Relaxed structures from a DFT study of an O vacancy in a stack of amorphous Al2O3 between TaN(001) electrodes

They can include metastable forms and reference structures, such as a clean host or a free molecule. Learned potentials proposed many of the starting structures, and made any amorphous part.

A periodic cell (Al74N65O110Ta65), relaxed in r2SCAN:
314
Lattice="11.2093 0 0 0 11.2093 0 0.1236 -0.2526 26.5632" pbc="T T T"
Ta 6.527 2.28 0.038
N 6.257 4.542 0.027
N 9.637 9.666 0.038
N 7.116 0.211 0.115
Ta 1.983 1.451 0.122
Ta 10.87 3.059 0.08
N 1.847 3.645 0.075
Ta 4.111 4.064 0.138
Ta 8.359 5.066 0.063
Ta 5.814 6.72 0.116
Ta 4.977 11.075 0.07
Ta 9.306 0.625 0.171
Ta 1.439 5.799 0.164
Ta 10.058 7.485 0.163
Ta 3.213 8.222 0.169
Ta 0.538 10.26 0.171
Ta 4.597 2.033 2.044
Ta 8.8 2.95 1.975
Ta 10.374 5.46 2.006
N 7.616 9.302 1.976
Ta 7.813 7.114 2.116
N 4.743 10.957 2.144
N 2.595 1.511 2.154
Ta 1.726 3.45 2.228
Ta 6.023 4.396 2.207
Ta 3.396 6.288 2.16
Ta 1.057 7.755 2.244
Ta 5.433 8.821 2.189
N 0.584 9.737 2.218
Ta 9.682 9.914 2.18
Ta 2.472 10.655 2.196
Ta 6.955 0.182 2.344
N 9.059 0.818 2.334
Ta 11.206 1.171 2.342
N 6.777 2.363 2.264
N 10.848 3.319 2.331
N 1.342 5.534 2.329
N 5.613 6.589 2.251
N 9.995 7.634 2.334
N 3.201 8.553 2.251
N 3.834 4.124 2.383
N 8.195 4.995 2.351
N 10.507 5.418 4.247
Ta 7.325 9.361 4.157
Ta 2.076 1.453 4.276
N 4.31 1.863 4.314
N 8.668 2.779 4.303
Ta 5.734 6.86 4.333
Ta 0.432 10.324 4.29
Ta 4.951 11.065 4.341
N 6.173 4.648 4.404
Ta 1.437 5.945 4.444
N 3.625 6.196 4.397
N 7.843 7.143 4.407
Ta 2.975 8.343 4.35
N 2.67 10.546 4.433
Ta 9.186 0.621 4.507
Ta 6.501 2.416 4.467
N 1.801 3.662 4.516
Ta 4.075 3.972 4.544
Ta 9.983 7.457 4.536
N 0.817 8.127 4.456
N 5.16 8.929 4.473
N 9.526 9.641 4.465
N 7.054 0.288 4.629
Ta 10.762 3.347 4.578
Ta 8.367 4.953 4.578
N 11.206 1.216 4.699
N 7.398 9.284 6.204
N 2.343 1.459 6.508
Ta 10.298 5.384 6.52
N 5.616 6.668 6.505
N 3.279 8.525 6.468
Ta 4.434 2.08 6.613
N 6.629 2.185 6.609
Ta 8.65 2.95 6.56
N 3.863 4.271 6.64
Ta 6.061 4.403 6.646
N 1.24 5.68 6.551
Ta 3.327 6.384 6.579
Ta 1.059 7.953 6.638
N 0.416 10.076 6.551
N 4.812 11.065 6.619
N 10.834 3.191 6.664
N 8.114 5.07 6.734
Ta 7.832 7.259 6.69
N 10.065 7.591 6.722
N 9.18 0.741 6.75
Ta 1.794 3.562 6.809
Ta 5.4 8.915 6.777
Ta 9.415 9.72 6.785
Ta 2.589 10.529 6.83
Ta 7.035 0.073 6.906
Ta 0.221 1.044 6.928
Ta 1.458 5.852 8.642
Ta 5.748 6.867 8.598
Ta 6.423 2.536 8.73
Ta 10.957 3.323 8.743
Ta 3.083 8.529 8.676
N 8.628 2.975 8.832
Ta 3.882 4.199 8.768
N 6.038 4.685 8.846
Ta 8.121 5.292 8.791
N 3.574 6.371 8.759
Ta 9.701 7.675 8.826
Ta 0.552 10.287 8.787
Ta 8.997 0.585 8.903
Ta 2.137 1.714 8.882
N 4.333 2.007 8.877
N 10.399 5.465 8.863
N 0.905 8.019 8.938
Ta 4.966 11.001 8.864
N 5.189 8.889 9.04
Ta 7.367 9.38 9.028
N 6.948 0.371 9.139
N 1.793 3.806 9.053
N 9.616 9.796 9.074
N 2.697 10.722 9.123
N 11.156 1.182 9.166
N 7.579 7.178 9.644
O 6.608 2.775 10.833
Al 8.539 3 10.834
O 10.656 3.434 10.844
O 1.2 5.933 10.842
O 9.203 1.266 10.907
O 3.887 4.46 10.933
O 8.566 4.905 10.899
Al 10.522 5.38 10.921
O 10.253 7.367 10.879
Al 0.911 7.924 10.879
O 2.942 8.504 10.937
O 1.694 1.739 11.016
O 0.862 9.902 11.038
Al 2.778 10.417 11.018
O 4.615 10.886 10.986
Al 11.046 1.594 11.099
O 7.504 9.341 11.175
Al 7.226 7.615 11.31
Al 5.24 3.565 11.692
Al 2.486 5.12 11.858
O 5.658 7.662 12.128
Al 5.312 0.576 12.312
Al 3.94 7.811 12.289
O 4.368 2.133 12.385
O 2.646 0.028 12.623
O 7.121 0.369 12.629
Al 2.512 1.936 12.589
O 11.092 0.651 12.724
O 8.577 3.152 12.663
O 10.254 5.653 12.715
O 0.633 7.993 12.704
Al 8.079 10.044 12.661
Al 8.588 5.012 12.782
O 8.007 6.92 12.766
Al 10.023 7.5 12.841
O 9.73 9.417 12.779
Al 0.201 10.035 12.753
O 1.993 3.808 12.93
O 5.925 4.574 12.925
O 2.881 6.524 12.868
Al 8.022 1.694 13.388
O 3.359 8.855 13.605
Al 6.528 7.597 13.737
Al 1.924 7.838 13.919
O 4.904 0.048 14.014
O 7.493 9.074 14.134
Al 3.261 10.52 14.102
O 1.724 1.77 14.305
Al 11.021 1.278 14.38
O 6.686 2.279 14.435
Al 6.559 4.036 14.404
O 1.037 9.718 14.419
O 9.094 0.789 14.481
O 8.116 4.881 14.497
Al 1.263 3.792 14.595
O 5.194 7.305 14.691
O 10.796 2.981 14.795
O 9.956 7.58 14.759
Al 5.632 1.103 15.225
O 1.575 7.156 15.499
Al 8.503 8.337 15.459
O 2.825 11.047 15.735
Al 11.061 6.539 15.76
Al 2.651 1.683 15.929
O 2.468 3.522 15.888
Al 8.563 0.191 16.044
O 11.232 0.477 15.992
O 4.441 2.104 16.019
O 6.083 4.69 16.02
O 7.427 7.01 16.023
Al 10.19 4.02 16.089
Al 1.214 10.366 16.076
O 3.877 5.612 16.184
Al 5.431 6.483 16.152
O 6.764 0.259 16.305
Al 7.897 5.255 16.255
Al 4.13 3.891 16.535
O 8.466 3.558 16.628
O 8.81 9.724 16.569
O 9.625 5.684 16.664
Al 2.494 6.336 16.826
O 9.239 1.134 17.382
O 1.794 1.48 17.512
Al 11.134 1.532 17.494
O 11.165 7.269 17.5
O 10.959 3.325 17.565
O 0.985 9.754 17.746
O 5.501 7.056 17.819
Al 8.174 2.434 17.911
O 2.925 7.676 17.902
Al 6.139 0.235 18.029
O 6.482 2.025 18.201
O 1.922 5.318 18.181
O 4.218 3.827 18.282
Al 9.696 6.52 18.313
Al 1.27 8.078 18.358
Al 8.677 9.673 18.389
O 4.854 10.37 18.351
O 8.533 7.933 18.466
O 8.026 5.611 18.628
Al 0.546 4.393 18.72
Al 6.993 7.11 18.721
O 7.449 10.798 19.064
Al 2.388 1.571 19.192
Al 4.35 7.548 19.217
O 11.143 1.072 19.261
Al 0.49 10.544 19.332
Al 5.377 2.904 19.357
O 10.076 9.798 19.362
O 4.146 1.52 19.459
O 8.79 2.911 19.514
O 1.71 3.246 19.541
Al 3.101 4.638 19.503
O 10.634 5.548 19.541
O 2.233 -0.177 19.69
Al 3.945 10.42 19.812
O 6.272 4.328 20.014
Al 7.988 4.457 19.996
O 6.16 7.908 20.017
O 4.078 6.004 20.063
O 1.105 7.735 20.053
O 3.499 8.753 20.301
Al 9.91 1.789 20.425
Al 7.343 0.097 20.917
O 6.326 1.796 20.939
O 4.071 3.584 20.896
O 9.136 0.389 21.108
O 1.658 5.126 21.103
Al 0.182 6.477 21.094
O 0.5 10.082 21.115
Al 9.826 9.663 21.173
O 4.647 -0.161 21.324
Al 4.299 1.682 21.314
O 10.835 2.995 21.323
Al 5.122 5.049 21.262
O 2.354 1.644 21.354
Al 1.439 3.285 21.373
Al 2.004 8.633 21.369
O 7.878 9.521 21.448
O 10.169 7.814 21.473
O 8.442 4.961 21.572
Al 6.74 8.068 21.732
Al 1.61 0.097 21.843
O 5.946 6.414 22.053
Al 9.67 3.953 22.415
O 10.836 5.348 22.619
O 1.494 7.345 22.564
O 2.55 9.993 22.571
O 8.509 2.598 22.71
O 6.832 0.164 22.764
Al 6.63 2.283 22.788
O 5.4 8.754 22.776
O 6.125 4.137 22.894
Al 1.98 5.393 22.923
O 7.967 7.292 22.905
O 0.436 0.797 22.963
O 4.787 1.831 23.025
Al 7.402 5.594 23.027
Al 5.143 10.541 23.003
O 1.757 3.545 23.107
O 3.769 5.649 23.078
Al 9.558 7.887 23.13
O 9.833 9.723 23.111
Al 4.693 7.255 23.486
Al 8.194 10.499 23.49
Al 0.973 2.187 23.991
Al 10.878 10.913 24.14
Al 4.911 4.656 24.175
O 8.741 4.919 24.233
O 10.624 3.07 24.341
Al 10.619 5.361 24.431
Al 1.232 7.692 24.438
Al 2.902 9.989 24.425
O 9.18 0.479 24.457
Al 8.793 2.3 24.466
O 10.513 7.269 24.483
O 3.214 8.101 24.498
O 2.461 1.344 24.564
Al 4.063 2.092 24.583
O 6.942 2.143 24.588
O 1.344 5.797 24.574
O 5.77 6.247 24.568
O 7.599 9.318 24.575
O 0.962 9.613 24.56
N 0.171 0.737 25.729
N 10.657 5.039 26.301
N 4.407 1.631 26.401
N 8.815 2.566 26.356
N 8.061 6.948 26.433
Ta 7.506 8.992 26.436
N 2.88 10.272 26.432
N 3.743 5.895 26.547
N 1.166 7.76 26.484
N 5.406 8.62 26.511

A periodic cell (Al74N65O110Ta65), relaxed in r2SCAN:
314
Lattice="11.2093 0 0 0 11.2093 0 0.1236 -0.2526 26.5632" pbc="T T T"
Ta 4.036 3.909 0.048
N 3.618 6.162 0.02
N 5.258 8.872 0.029
Ta 4.838 11.185 0.005
N 7.007 0.209 0.136
Ta 10.883 3.101 0.118
N 6.184 4.521 0.115
Ta 8.308 5.074 0.08
Ta 1.486 5.714 0.137
Ta 5.816 6.682 0.083
Ta 9.943 7.596 0.132
Ta 9.305 0.628 0.195
Ta 2.021 1.442 0.185
Ta 3.19 8.275 0.202
Ta 0.509 10.231 0.192
Ta 10.317 5.294 2.028
N 7.572 9.299 1.965
Ta 4.441 1.976 2.132
Ta 8.81 2.974 2.086
Ta 1.813 3.635 2.051
Ta 7.827 7.105 2.074
N 6.688 2.335 2.167
Ta 3.38 6.296 2.172
N 5.623 6.579 2.192
Ta 1.099 7.744 2.204
N 0.576 9.73 2.24
Ta 9.664 9.85 2.176
Ta 2.48 10.662 2.191
N 4.681 10.927 2.172
Ta 6.87 0.166 2.333
N 9.004 0.773 2.292
N 3.847 4.147 2.342
Ta 5.997 4.355 2.292
N 8.123 4.986 2.348
N 1.272 5.613 2.344
N 10.015 7.549 2.292
N 3.19 8.565 2.29
Ta 5.399 8.811 2.253
Ta 0.046 1.104 2.363
N 2.285 1.588 2.35
N 10.964 3.192 2.424
Ta 7.336 9.347 4.171
N 8.648 2.734 4.346
N 10.525 5.475 4.256
Ta 5.697 6.884 4.29
Ta 0.438 10.295 4.31
Ta 4.932 11.072 4.32
Ta 9.195 0.57 4.427
Ta 6.476 2.414 4.423
N 6.218 4.691 4.396
N 3.639 6.166 4.403
N 7.838 7.122 4.383
N 0.843 8.096 4.415
Ta 3.019 8.34 4.38
Ta 2.063 1.406 4.454
N 4.274 1.859 4.477
Ta 10.737 3.405 4.542
N 1.788 3.642 4.515
Ta 4.138 3.981 4.499
Ta 1.464 5.942 4.487
N 5.176 8.967 4.549
N 9.533 9.619 4.471
N 2.678 10.538 4.473
N 7.039 0.278 4.628
Ta 8.383 4.952 4.572
Ta 9.977 7.477 4.565
N 11.181 1.234 4.667
N 7.404 9.29 6.227
Ta 10.302 5.369 6.521
N 5.627 6.658 6.495
N 3.277 8.52 6.506
N 2.374 1.474 6.61
N 6.614 2.187 6.58
Ta 8.602 2.947 6.588
N 10.792 3.168 6.649
N 3.851 4.223 6.615
Ta 6.059 4.404 6.56
N 1.248 5.678 6.573
Ta 3.362 6.363 6.589
Ta 1.058 7.935 6.62
N 0.393 10.037 6.555
N 9.16 0.719 6.704
N 8.123 5.066 6.737
Ta 7.83 7.249 6.677
N 10.076 7.569 6.739
N 4.797 11.048 6.685
Ta 4.456 2.069 6.785
Ta 1.767 3.571 6.803
Ta 5.407 8.905 6.821
Ta 9.416 9.692 6.816
Ta 2.566 10.533 6.82
Ta 7.017 0.077 6.907
Ta 0.186 1.017 6.879
Ta 1.471 5.849 8.649
Ta 5.734 6.879 8.604
Ta 6.434 2.466 8.749
Ta 10.979 3.313 8.735
Ta 3.109 8.506 8.685
N 8.637 2.967 8.821
Ta 3.892 4.146 8.776
N 6.054 4.646 8.767
Ta 8.127 5.299 8.794
N 3.582 6.349 8.781
Ta 9.705 7.673 8.832
Ta 0.547 10.273 8.776
Ta 8.995 0.586 8.884
Ta 2.161 1.716 8.894
N 10.41 5.453 8.856
N 0.927 8.005 8.94
Ta 4.956 11.034 8.908
N 4.314 1.975 9.026
Ta 7.364 9.38 9.042
N 11.171 1.174 9.133
N 1.806 3.807 9.068
N 5.192 8.907 9.08
N 9.612 9.796 9.086
N 2.69 10.695 9.126
N 6.95 0.347 9.178
N 7.578 7.173 9.648
O 6.628 2.773 10.835
Al 8.554 2.995 10.829
O 10.662 3.423 10.836
O 1.211 5.924 10.841
O 9.216 1.258 10.888
O 3.909 4.459 10.937
O 8.572 4.9 10.893
Al 10.532 5.371 10.919
O 10.266 7.356 10.876
Al 0.926 7.914 10.885
O 2.945 8.482 10.948
O 1.697 1.724 11.006
O 0.865 9.889 11.037
Al 2.773 10.394 11.029
O 4.606 10.857 11.016
Al 11.049 1.581 11.09
O 7.506 9.335 11.179
Al 7.235 7.609 11.317
Al 5.249 3.548 11.692
Al 2.503 5.115 11.858
O 5.671 7.646 12.131
Al 5.312 0.561 12.325
Al 3.956 7.797 12.31
O 4.372 2.121 12.385
O 2.636 0.02 12.626
O 7.125 0.366 12.625
Al 2.513 1.927 12.586
O 11.094 0.648 12.715
O 8.594 3.143 12.657
O 10.263 5.642 12.71
O 0.638 7.983 12.706
Al 8.085 10.042 12.663
Al 8.596 5.003 12.782
O 8.024 6.914 12.766
Al 10.03 7.492 12.84
O 9.736 9.412 12.772
Al 0.205 10.031 12.753
O 1.995 3.799 12.917
O 5.94 4.564 12.917
O 2.886 6.514 12.876
Al 8.027 1.692 13.386
O 3.359 8.852 13.606
Al 6.548 7.582 13.749
Al 1.927 7.833 13.921
O 4.905 0.039 14.02
O 7.501 9.073 14.13
Al 3.257 10.516 14.105
O 1.724 1.767 14.296
Al 11.026 1.279 14.372
O 6.691 2.276 14.43
Al 6.566 4.033 14.402
O 1.039 9.718 14.414
O 9.101 0.784 14.471
O 8.121 4.878 14.494
Al 1.263 3.798 14.585
O 5.185 7.298 14.668
O 10.8 2.981 14.795
O 9.966 7.58 14.752
Al 5.639 1.099 15.222
O 1.577 7.16 15.5
Al 8.517 8.342 15.453
O 2.825 11.048 15.734
Al 11.067 6.539 15.757
Al 2.655 1.686 15.918
O 2.476 3.525 15.866
Al 8.581 0.192 16.041
O 11.236 0.482 15.983
O 4.446 2.104 16.005
O 6.08 4.693 16.01
O 7.426 7.014 15.986
Al 10.195 4.026 16.087
Al 5.418 6.484 16.134
Al 1.213 10.368 16.073
O 3.869 5.615 16.178
O 6.778 0.254 16.29
Al 7.897 5.259 16.257
Al 4.135 3.893 16.516
O 8.47 3.562 16.618
O 8.831 9.724 16.563
O 9.627 5.691 16.653
Al 2.492 6.341 16.831
O 9.253 1.147 17.369
O 1.801 1.499 17.498
Al 11.146 1.546 17.481
O 11.17 7.268 17.498
O 10.961 3.341 17.569
O 0.979 9.756 17.733
O 5.495 7.067 17.793
Al 8.18 2.437 17.899
O 2.922 7.683 17.905
Al 6.159 0.234 18.014
O 6.486 2.028 18.175
O 1.919 5.318 18.177
O 4.225 3.82 18.26
Al 9.697 6.524 18.303
O 4.879 10.368 18.346
O 8.533 7.93 18.448
Al 1.267 8.09 18.358
Al 8.701 9.669 18.387
O 8.009 5.609 18.587
Al 0.545 4.402 18.739
Al 6.985 7.115 18.693
O 7.483 10.816 19.03
O 11.16 1.08 19.243
Al 2.391 1.568 19.184
Al 4.348 7.552 19.212
Al 5.384 2.896 19.338
Al 0.508 10.552 19.334
O 10.103 9.788 19.357
O 4.154 1.52 19.458
O 8.791 2.925 19.501
O 1.724 3.251 19.536
Al 3.114 4.629 19.476
O 10.624 5.568 19.546
O 2.251 -0.184 19.637
Al 3.953 10.43 19.797
O 6.255 4.329 19.999
Al 7.966 4.467 19.969
O 4.069 6.005 20.046
O 6.146 7.889 19.994
O 1.103 7.769 20.059
O 3.508 8.764 20.305
Al 9.925 1.796 20.394
Al 7.393 0.087 20.887
O 6.378 1.792 20.91
O 4.056 3.592 20.877
O 9.171 0.392 21.08
O 1.629 5.14 21.104
Al 0.189 6.508 21.106
O 0.506 10.129 21.131
Al 9.818 9.689 21.17
O 4.66 -0.153 21.312
O 2.351 1.632 21.34
Al 4.3 1.696 21.314
O 10.846 3.018 21.274
Al 5.107 5.053 21.256
O 7.89 9.485 21.334
Al 1.454 3.286 21.367
Al 2.015 8.659 21.379
O 8.416 4.987 21.545
O 10.183 7.849 21.5
Al 6.758 8.052 21.697
Al 1.599 0.121 21.907
O 5.948 6.412 22.038
Al 9.672 3.987 22.309
O 10.803 5.355 22.63
O 1.493 7.354 22.565
O 2.555 10.008 22.592
O 6.897 0.147 22.723
O 8.572 2.627 22.709
O 5.409 8.725 22.748
Al 6.66 2.318 22.751
O 6.138 4.143 22.881
Al 1.982 5.39 22.916
O 7.962 7.29 22.913
Al 5.257 10.495 22.906
O 0.44 0.859 23.01
O 4.83 1.926 22.979
O 3.771 5.638 23.038
Al 7.37 5.595 23.048
O 1.76 3.556 23.092
Al 9.536 7.927 23.138
O 9.794 9.776 23.132
Al 4.703 7.222 23.468
Al 8.201 10.572 23.61
Al 1.06 2.232 24.066
Al 4.851 4.551 24.158
Al 10.885 10.955 24.163
O 8.713 4.885 24.279
Al 10.595 5.35 24.447
Al 1.226 7.679 24.443
Al 2.856 10.003 24.443
O 9.19 0.547 24.513
Al 8.846 2.4 24.494
O 10.687 3.1 24.463
O 10.489 7.284 24.482
O 3.198 8.11 24.52
N 4.536 10.846 24.53
O 2.469 1.263 24.598
Al 4.263 1.586 24.615
O 7.019 2.173 24.562
O 1.329 5.793 24.564
O 5.761 6.199 24.556
O 7.566 9.326 24.585
O 0.941 9.602 24.575
N 0.162 0.702 25.775
N 10.631 5.144 26.347
N 1.958 3.35 26.398
N 8.018 6.912 26.365
Ta 7.457 8.958 26.442
Ta 6.519 2.046 26.501
N 8.821 2.574 26.454
N 1.116 7.696 26.516
N 9.704 9.45 26.542
N 2.778 10.226 26.52

A periodic cell (Al74N65O111Ta65), relaxed in r2SCAN:
315
Lattice="11.2093 0 0 0 11.2093 0 0.1236 -0.2526 26.5632" pbc="T T T"
N 6.24 4.519 0.041
N 9.617 9.662 0.041
N 7.115 0.205 0.127
Ta 1.964 1.446 0.141
Ta 6.521 2.279 0.061
Ta 10.86 3.053 0.087
N 1.843 3.632 0.069
Ta 4.097 4.037 0.116
Ta 8.353 5.061 0.069
Ta 5.809 6.695 0.109
Ta 4.992 11.046 0.12
Ta 9.288 0.623 0.186
Ta 1.451 5.79 0.164
Ta 10.051 7.474 0.165
Ta 3.208 8.209 0.173
Ta 0.515 10.25 0.193
Ta 8.785 2.928 1.984
Ta 10.358 5.451 2.004
N 7.611 9.275 1.979
Ta 4.584 2.038 2.071
Ta 7.811 7.092 2.113
N 2.584 1.5 2.17
Ta 1.715 3.445 2.234
Ta 6.006 4.39 2.229
Ta 3.391 6.275 2.152
N 5.608 6.588 2.246
Ta 1.051 7.742 2.244
Ta 5.424 8.815 2.193
N 0.569 9.721 2.228
Ta 9.669 9.903 2.188
Ta 2.45 10.644 2.218
N 4.728 10.957 2.172
N 9.047 0.807 2.35
N 6.763 2.35 2.287
N 10.831 3.314 2.341
N 1.328 5.528 2.328
N 9.988 7.625 2.334
N 3.191 8.546 2.253
Ta 6.949 0.157 2.357
Ta 11.194 1.164 2.355
N 3.811 4.117 2.385
N 8.187 4.971 2.355
N 10.51 5.429 4.247
Ta 7.317 9.355 4.163
Ta 2.062 1.449 4.287
N 4.303 1.857 4.35
N 8.665 2.762 4.338
Ta 5.719 6.855 4.333
Ta 0.418 10.311 4.303
Ta 4.934 11.054 4.345
N 6.183 4.664 4.402
Ta 1.441 5.935 4.445
N 3.621 6.187 4.394
N 7.829 7.136 4.403
Ta 2.972 8.332 4.351
N 2.659 10.541 4.443
Ta 9.183 0.591 4.517
Ta 6.494 2.425 4.484
N 1.787 3.653 4.523
Ta 4.084 3.972 4.531
Ta 9.97 7.456 4.534
N 0.812 8.113 4.456
N 5.153 8.927 4.478
N 9.515 9.619 4.469
N 7.034 0.286 4.635
Ta 10.75 3.364 4.582
Ta 8.372 4.958 4.577
N 11.191 1.217 4.696
N 7.387 9.278 6.214
N 2.333 1.451 6.517
Ta 10.294 5.371 6.514
N 5.61 6.65 6.499
N 3.268 8.512 6.469
N 6.598 2.16 6.615
Ta 8.604 2.944 6.591
N 3.855 4.252 6.632
Ta 6.06 4.393 6.617
N 1.233 5.671 6.552
Ta 3.326 6.368 6.579
Ta 1.051 7.938 6.637
N 0.405 10.062 6.553
N 4.801 11.048 6.632
Ta 4.414 2.068 6.653
N 10.8 3.177 6.668
N 8.112 5.068 6.741
Ta 7.824 7.25 6.689
N 10.06 7.576 6.72
N 9.165 0.732 6.753
Ta 1.777 3.555 6.815
Ta 5.39 8.893 6.785
Ta 9.407 9.706 6.788
Ta 2.579 10.518 6.832
Ta 7.02 0.064 6.915
Ta 0.21 1.031 6.922
Ta 1.453 5.852 8.641
Ta 5.731 6.866 8.595
Ta 6.43 2.491 8.74
Ta 10.96 3.32 8.746
Ta 3.077 8.527 8.676
N 8.621 2.969 8.839
Ta 3.877 4.175 8.764
N 6.039 4.656 8.815
Ta 8.113 5.293 8.797
N 3.567 6.359 8.761
Ta 9.695 7.665 8.826
Ta 0.544 10.278 8.785
Ta 8.99 0.583 8.907
Ta 2.13 1.709 8.885
N 4.32 1.994 8.912
N 10.393 5.456 8.863
N 0.901 8.013 8.939
Ta 4.95 11.014 8.874
N 5.181 8.894 9.044
Ta 7.357 9.377 9.026
N 1.792 3.806 9.062
N 9.608 9.792 9.071
N 2.687 10.717 9.125
N 6.942 0.351 9.159
N 11.15 1.178 9.163
N 7.566 7.177 9.638
O 6.608 2.765 10.839
Al 8.54 3 10.838
O 10.651 3.431 10.846
O 1.196 5.931 10.841
O 9.2 1.262 10.912
O 3.893 4.461 10.932
O 8.559 4.906 10.901
Al 10.518 5.378 10.922
O 10.248 7.363 10.879
Al 0.905 7.92 10.878
O 2.934 8.501 10.936
O 1.69 1.734 11.014
O 0.856 9.898 11.039
Al 2.769 10.415 11.019
O 4.608 10.881 10.992
Al 11.043 1.589 11.098
O 7.503 9.339 11.176
Al 7.224 7.615 11.305
Al 5.241 3.562 11.692
Al 2.488 5.12 11.852
O 5.653 7.664 12.12
Al 5.311 0.575 12.312
Al 3.935 7.811 12.281
O 4.366 2.132 12.386
O 2.642 0.025 12.624
O 7.121 0.367 12.63
Al 2.51 1.936 12.586
O 11.093 0.648 12.721
O 8.578 3.156 12.666
O 10.248 5.652 12.715
O 0.631 7.988 12.704
Al 8.081 10.044 12.661
Al 8.58 5.016 12.783
O 8.001 6.922 12.763
Al 10.022 7.499 12.842
O 9.731 9.415 12.779
Al 0.201 10.033 12.753
O 1.99 3.808 12.921
O 5.936 4.574 12.92
O 2.881 6.523 12.865
Al 8.024 1.694 13.384
O 3.362 8.852 13.603
Al 6.524 7.608 13.722
Al 1.924 7.838 13.917
O 4.907 0.046 14.014
O 7.496 9.073 14.137
Al 3.264 10.518 14.1
O 1.724 1.772 14.3
Al 11.025 1.281 14.374
O 6.69 2.282 14.431
Al 6.565 4.039 14.403
O 1.038 9.713 14.415
O 9.1 0.792 14.474
O 8.115 4.894 14.5
Al 1.265 3.801 14.588
O 5.209 7.315 14.697
O 10.8 2.983 14.793
O 9.954 7.577 14.759
Al 5.641 1.102 15.22
O 1.577 7.161 15.499
Al 8.503 8.334 15.464
O 2.825 11.05 15.731
Al 11.065 6.541 15.761
Al 2.659 1.691 15.915
O 2.484 3.532 15.867
Al 8.584 0.191 16.039
O 11.23 0.475 15.985
O 4.449 2.105 16.013
O 6.083 4.69 16.019
Al 10.196 4.027 16.082
O 7.433 7.013 16.058
Al 1.214 10.366 16.07
O 3.883 5.626 16.177
Al 5.44 6.49 16.157
O 6.784 0.259 16.291
Al 7.902 5.257 16.262
Al 4.144 3.903 16.517
O 8.473 3.56 16.62
O 8.827 9.723 16.571
O 9.632 5.685 16.666
Al 2.503 6.348 16.825
O 9.251 1.138 17.379
O 1.793 1.503 17.491
Al 11.14 1.539 17.482
O 11.171 7.268 17.503
O 10.96 3.332 17.562
O 0.979 9.751 17.735
O 5.5 7.058 17.825
Al 8.189 2.441 17.905
O 2.93 7.686 17.906
Al 6.17 0.236 18.012
O 6.496 2.027 18.183
O 1.931 5.323 18.174
O 4.232 3.841 18.265
Al 9.702 6.52 18.316
O 4.884 10.372 18.323
Al 1.272 8.081 18.36
Al 8.712 9.674 18.391
O 8.55 7.938 18.481
O 8.031 5.615 18.629
Al 0.553 4.402 18.711
Al 7.001 7.117 18.71
O 7.48 10.806 19.052
Al 2.383 1.58 19.172
Al 4.354 7.549 19.223
O 11.163 1.08 19.253
Al 5.391 2.91 19.33
Al 0.519 10.552 19.331
O 4.145 1.54 19.432
O 10.106 9.802 19.377
O 8.798 2.917 19.51
O 1.712 3.257 19.538
Al 3.115 4.64 19.488
O 10.643 5.552 19.542
O 2.254 -0.173 19.623
Al 3.944 10.429 19.758
O 6.27 4.332 20.008
Al 7.987 4.461 20
O 6.17 7.91 20.014
O 4.077 6.009 20.067
O 1.121 7.742 20.058
O 3.51 8.771 20.302
Al 9.929 1.799 20.412
Al 7.389 0.116 20.886
O 6.355 1.796 20.909
O 4.064 3.591 20.878
O 9.171 0.394 21.105
O 1.651 5.136 21.114
Al 0.199 6.478 21.095
O 0.559 10.085 21.129
Al 9.85 9.66 21.181
O 4.644 -0.144 21.265
O 2.345 1.635 21.335
Al 4.285 1.708 21.279
O 10.83 3.005 21.325
Al 5.122 5.046 21.268
Al 1.432 3.291 21.37
Al 2.017 8.655 21.378
O 7.895 9.52 21.436
O 10.184 7.818 21.472
O 8.426 4.965 21.58
Al 6.759 8.056 21.721
Al 1.624 0.111 21.903
O 5.941 6.423 22.052
Al 9.656 3.963 22.418
O 10.825 5.356 22.624
O 1.503 7.369 22.574
O 2.616 10.037 22.621
O 6.848 0.153 22.723
O 8.501 2.601 22.721
Al 6.626 2.3 22.764
O 5.405 8.748 22.769
Al 5.22 10.51 22.842
O 6.118 4.135 22.875
Al 1.988 5.382 22.929
O 7.971 7.294 22.908
O 0.43 0.809 22.987
O 4.792 1.87 22.966
O 1.755 3.543 23.1
O 3.773 5.634 23.073
Al 7.376 5.6 23.061
Al 9.57 7.872 23.126
O 9.838 9.718 23.115
Al 4.708 7.226 23.483
Al 8.198 10.489 23.485
Al 0.994 2.203 24.013
Al 4.883 4.579 24.176
O 8.734 4.913 24.239
Al 10.865 10.922 24.158
O 10.63 3.071 24.358
Al 10.619 5.345 24.438
Al 1.225 7.684 24.445
O 4.51 10.88 24.439
O 9.168 0.476 24.456
Al 8.773 2.29 24.472
O 10.513 7.262 24.487
O 3.233 8.128 24.503
Al 2.838 9.998 24.481
O 2.449 1.294 24.573
Al 4.182 1.685 24.583
O 6.91 2.105 24.582
O 1.347 5.794 24.571
O 5.792 6.204 24.551
O 7.567 9.335 24.576
O 0.949 9.612 24.565
N 0.152 0.721 25.752
N 10.658 5.036 26.308
N 8.801 2.565 26.358
N 8.055 6.943 26.428
Ta 7.501 8.986 26.44
N 4.401 1.604 26.457
N 3.747 5.88 26.538
N 1.161 7.751 26.483
N 5.398 8.602 26.511
N 2.849 10.255 26.471
